Relaxed structures: F-43m BN(110) on P42/mnm MgF2(110)

6 cells of BN(110) on 3 of MgF2(110), with [1-1-1] along [1-10]; the film is strained by +3.7% and +2.7% in the plane and −0.5% along its normal. The learned potential PET-MAD placed the film on the substrate, for up to three pairs of terminations. DFT then relaxed up to 6 Å on each side of the interface, with the rest of the substrate held and the rest of the film rigid, and the same atoms of each slab alone.

The interface (66 B, 72 F, 36 Mg and 66 N atoms), relaxed in r2SCAN+rVV10:
240
Lattice="0 6.4861 0 -9.08 0 0 0 0 46.08" pbc="T T F"
F -6.056 0.006 6.583
F -3.029 0.006 6.583
F -0.003 0.006 6.583
Mg -7.568 0.001 7.734
Mg -4.542 0.001 7.734
Mg -1.515 0.001 7.734
F -7.565 2.018 7.781
F -4.538 2.018 7.781
F -1.512 2.018 7.781
F -7.565 4.469 7.77
F -4.538 4.469 7.77
F -1.511 4.469 7.77
Mg -9.078 3.244 7.988
Mg -6.052 3.244 7.988
Mg -3.025 3.244 7.988
F -6.055 6.482 9.139
F -3.029 6.482 9.139
F -0.002 6.482 9.139
F -6.053 3.248 9.896
F -3.027 3.248 9.896
F 0 3.248 9.896
Mg -6.053 0 11.112
Mg -3.026 0 11.112
Mg 0 0 11.112
F -7.566 1.288 11.145
F -4.54 1.288 11.145
F -1.513 1.288 11.145
Mg -7.567 3.245 11.193
Mg -4.54 3.245 11.193
Mg -1.513 3.245 11.193
F -7.566 5.201 11.15
F -4.539 5.201 11.15
F -1.513 5.201 11.15
F -6.053 3.243 12.443
F -3.027 3.243 12.443
F 0 3.243 12.443
F -6.053 0 13.127
F -3.027 0 13.127
F 0 0 13.127
Mg -7.567 0 14.407
Mg -4.54 0 14.407
Mg -1.513 0 14.407
F -7.567 1.963 14.407
F -4.54 1.963 14.407
F -1.513 1.963 14.407
Mg -6.053 3.243 14.407
Mg -3.027 3.243 14.407
Mg 0 3.243 14.407
F -7.567 4.523 14.407
F -4.54 4.523 14.407
F -1.513 4.523 14.407
F -6.053 0 15.686
F -3.027 0 15.686
F 0 0 15.686
F -6.053 3.243 16.37
F -3.027 3.243 16.37
F 0 3.243 16.37
Mg -6.053 0 17.65
Mg -3.027 0 17.65
Mg 0 0 17.65
F -7.567 1.28 17.65
F -4.54 1.28 17.65
F -1.513 1.28 17.65
Mg -7.567 3.243 17.65
Mg -4.54 3.243 17.65
Mg -1.513 3.243 17.65
F -7.567 5.206 17.65
F -4.54 5.206 17.65
F -1.513 5.206 17.65
F -6.053 3.243 18.929
F -3.027 3.243 18.929
F 0 3.243 18.929
F -6.053 0 19.613
F -3.027 0 19.613
F 0 0 19.613
Mg -6.041 3.246 20.833
F -1.516 4.492 20.839
F -7.584 1.971 20.947
F -4.506 1.962 20.94
F -7.583 4.505 20.917
F -4.521 4.519 20.861
Mg -1.533 6.449 20.871
Mg -7.578 6.476 20.909
Mg -4.508 6.477 20.925
F -1.531 1.937 20.979
Mg -0.03 3.235 20.953
Mg -3.013 3.252 20.975
F -6.03 0.029 22.144
F -0.082 6.365 22.14
F -2.961 6.304 22.231
F -5.978 3.386 22.749
F -0.144 3.337 23.018
F -2.965 3.393 23.039
F -7.818 1.317 23.69
F -4.271 1.243 23.833
Mg -7.489 3.256 23.919
F -7.489 5.314 24.024
Mg -6.071 0.308 24.074
Mg -4.616 3.181 24.107
Mg -0.001 6.482 24.072
Mg -3.041 6.341 24.29
F -1.425 5.21 24.369
F -4.72 5.284 24.365
F -1.551 1.262 24.475
Mg -1.55 3.256 24.573
F -6.109 2.187 24.94
F -3.408 3.437 25.59
F -8.243 3.557 25.602
N -2.526 5.893 26.846
N -8.581 1.505 26.866
N -4.025 1.518 26.894
B -8.711 3.067 26.893
B -4.147 3.067 26.936
N -5.527 3.747 26.899
N -1.066 3.704 26.863
N -7.035 5.9 26.871
B -7.266 0.867 27.094
B -2.737 0.867 27.116
B -5.743 5.178 27.095
B -1.24 5.171 27.093
B -6.354 3.146 28.047
B -4.843 0.969 28.065
B -0.303 0.964 28.057
N -6.333 1.534 28.072
N -1.797 1.524 28.082
B -1.835 3.135 28.078
N -7.863 3.677 28.076
N -3.318 3.68 28.106
B -7.879 5.27 28.054
B -3.353 5.277 28.077
N -4.822 5.849 28.085
N -0.295 5.828 28.069
B -7.122 0.969 29.393
B -2.586 0.964 29.405
N -8.631 1.501 29.384
N -4.092 1.504 29.394
B -8.622 3.133 29.37
B -4.093 3.132 29.386
N -5.604 3.669 29.397
N -1.063 3.664 29.385
B -5.612 5.282 29.401
B -1.07 5.277 29.402
N -7.122 5.829 29.384
N -2.578 5.825 29.383
B -4.845 0.968 30.647
B -0.305 0.968 30.647
N -6.359 1.506 30.647
N -1.819 1.506 30.647
B -6.358 3.13 30.647
B -1.818 3.13 30.647
N -7.872 3.668 30.647
N -3.332 3.668 30.647
B -7.872 5.292 30.647
B -3.332 5.292 30.647
N -4.846 5.83 30.647
N -0.305 5.83 30.647
B -7.115 0.968 31.917
B -2.575 0.968 31.917
N -8.629 1.506 31.917
N -4.089 1.506 31.917
B -8.628 3.13 31.917
B -4.088 3.13 31.917
N -5.602 3.668 31.917
N -1.062 3.668 31.917
B -5.602 5.292 31.917
B -1.062 5.292 31.917
N -7.115 5.83 31.917
N -2.575 5.83 31.917
B -4.845 0.968 33.187
B -0.305 0.968 33.187
N -6.359 1.506 33.187
N -1.819 1.506 33.187
B -6.358 3.13 33.187
B -1.818 3.13 33.187
N -7.872 3.668 33.187
N -3.332 3.668 33.187
B -7.872 5.292 33.187
B -3.332 5.292 33.187
N -4.846 5.83 33.187
N -0.305 5.83 33.187
B -7.115 0.968 34.457
B -2.575 0.968 34.457
N -8.629 1.506 34.457
N -4.089 1.506 34.457
B -8.628 3.13 34.457
B -4.088 3.13 34.457
N -5.602 3.668 34.457
N -1.062 3.668 34.457
B -5.602 5.292 34.457
B -1.062 5.292 34.457
N -7.115 5.83 34.457
N -2.575 5.83 34.457
B -4.845 0.968 35.727
B -0.305 0.968 35.727
N -6.359 1.506 35.727
N -1.819 1.506 35.727
B -6.358 3.13 35.727
B -1.818 3.13 35.727
N -7.872 3.668 35.727
N -3.332 3.668 35.727
B -7.872 5.292 35.727
B -3.332 5.292 35.727
N -4.846 5.83 35.727
N -0.305 5.83 35.727
B -7.12 0.965 36.97
B -2.58 0.965 36.97
N -8.631 1.505 36.984
N -4.091 1.505 36.984
B -8.634 3.127 36.97
B -4.094 3.127 36.97
N -5.605 3.667 36.984
N -1.065 3.667 36.984
B -5.607 5.289 36.97
B -1.067 5.289 36.97
N -7.118 5.829 36.984
N -2.578 5.829 36.984
B -4.849 0.967 38.315
B -0.309 0.967 38.315
N -6.336 1.525 38.302
N -1.796 1.525 38.302
B -6.363 3.129 38.315
B -1.823 3.129 38.315
N -7.849 3.687 38.302
N -3.309 3.687 38.302
B -7.876 5.291 38.315
B -3.336 5.291 38.315
N -4.823 5.849 38.302
N -0.283 5.849 38.302
B -7.276 0.855 39.284
B -2.736 0.855 39.284
B -8.789 3.017 39.284
B -4.249 3.017 39.284
B -5.762 5.179 39.284
B -1.222 5.179 39.284
N -8.564 1.559 39.488
N -4.024 1.559 39.488
N -5.537 3.721 39.488
N -0.997 3.721 39.488
N -7.051 5.883 39.488
N -2.511 5.883 39.488

The strained slab of F-43m BN(110) alone (66 B and 66 N atoms), relaxed in r2SCAN+rVV10:
132
Lattice="0 6.4861 0 -9.08 0 0 0 0 25.92" pbc="T T F"
N -8.582 1.53 6.664
N -4.037 1.537 6.66
N -5.555 3.695 6.654
N -1.013 3.692 6.658
N -7.067 5.858 6.659
N -2.524 5.855 6.662
B -5.775 5.154 6.846
B -7.287 0.831 6.855
B -2.748 0.828 6.853
B -8.799 2.992 6.851
B -4.261 2.997 6.851
B -1.231 5.152 6.852
B -4.871 0.939 7.823
B -0.328 0.933 7.832
N -6.355 1.499 7.846
N -1.813 1.493 7.843
B -6.381 3.1 7.822
B -1.841 3.097 7.826
N -7.867 3.658 7.845
N -3.325 3.661 7.842
B -7.896 5.261 7.826
B -3.355 5.264 7.831
N -4.843 5.819 7.839
N -0.301 5.817 7.847
B -7.135 0.941 9.171
B -2.598 0.945 9.171
N -8.642 1.482 9.165
N -4.108 1.484 9.161
B -8.65 3.102 9.171
B -4.108 3.106 9.169
N -5.619 3.644 9.16
N -1.079 3.643 9.163
B -5.62 5.266 9.17
B -1.088 5.265 9.173
N -7.13 5.806 9.162
N -2.594 5.812 9.166
B -4.858 0.949 10.421
B -0.318 0.949 10.421
N -6.372 1.487 10.421
N -1.832 1.487 10.421
B -6.371 3.111 10.421
B -1.831 3.111 10.421
N -7.885 3.649 10.421
N -3.345 3.649 10.421
B -7.884 5.273 10.421
B -3.345 5.273 10.421
N -4.858 5.811 10.421
N -0.318 5.811 10.421
B -7.128 0.949 11.691
B -2.588 0.949 11.691
N -8.642 1.487 11.691
N -4.102 1.487 11.691
B -8.641 3.111 11.691
B -4.101 3.111 11.691
N -5.615 3.649 11.691
N -1.075 3.649 11.691
B -5.614 5.273 11.691
B -1.075 5.273 11.691
N -7.128 5.811 11.691
N -2.588 5.811 11.691
B -4.858 0.949 12.961
B -0.318 0.949 12.961
N -6.372 1.487 12.961
N -1.832 1.487 12.961
B -6.371 3.111 12.961
B -1.831 3.111 12.961
N -7.885 3.649 12.961
N -3.345 3.649 12.961
B -7.884 5.273 12.961
B -3.345 5.273 12.961
N -4.858 5.811 12.961
N -0.318 5.811 12.961
B -7.128 0.949 14.231
B -2.588 0.949 14.231
N -8.642 1.487 14.231
N -4.102 1.487 14.231
B -8.641 3.111 14.231
B -4.101 3.111 14.231
N -5.615 3.649 14.231
N -1.075 3.649 14.231
B -5.614 5.273 14.231
B -1.075 5.273 14.231
N -7.128 5.811 14.231
N -2.588 5.811 14.231
B -4.858 0.949 15.501
B -0.318 0.949 15.501
N -6.372 1.487 15.501
N -1.832 1.487 15.501
B -6.371 3.111 15.501
B -1.831 3.111 15.501
N -7.885 3.649 15.501
N -3.345 3.649 15.501
B -7.884 5.273 15.501
B -3.345 5.273 15.501
N -4.858 5.811 15.501
N -0.318 5.811 15.501
B -7.133 0.945 16.744
B -2.593 0.945 16.744
B -8.646 3.107 16.744
B -4.106 3.107 16.744
B -5.62 5.269 16.744
B -1.08 5.269 16.744
N -8.644 1.486 16.758
N -4.104 1.486 16.758
N -5.618 3.648 16.758
N -1.078 3.648 16.758
N -7.131 5.81 16.758
N -2.591 5.81 16.758
B -4.862 0.948 18.089
B -0.322 0.948 18.089
N -6.349 1.506 18.076
N -1.809 1.506 18.076
B -6.376 3.11 18.089
B -1.836 3.11 18.089
N -7.862 3.668 18.076
N -3.322 3.668 18.076
B -7.889 5.272 18.089
B -3.349 5.272 18.089
N -4.836 5.83 18.076
N -0.296 5.83 18.076
B -7.289 0.836 19.058
B -2.749 0.836 19.058
B -8.802 2.998 19.058
B -4.262 2.998 19.058
B -5.775 5.16 19.058
B -1.235 5.16 19.058
N -8.577 1.54 19.262
N -4.037 1.54 19.262
N -5.55 3.702 19.262
N -1.01 3.702 19.262
N -7.064 5.864 19.262
N -2.524 5.864 19.262
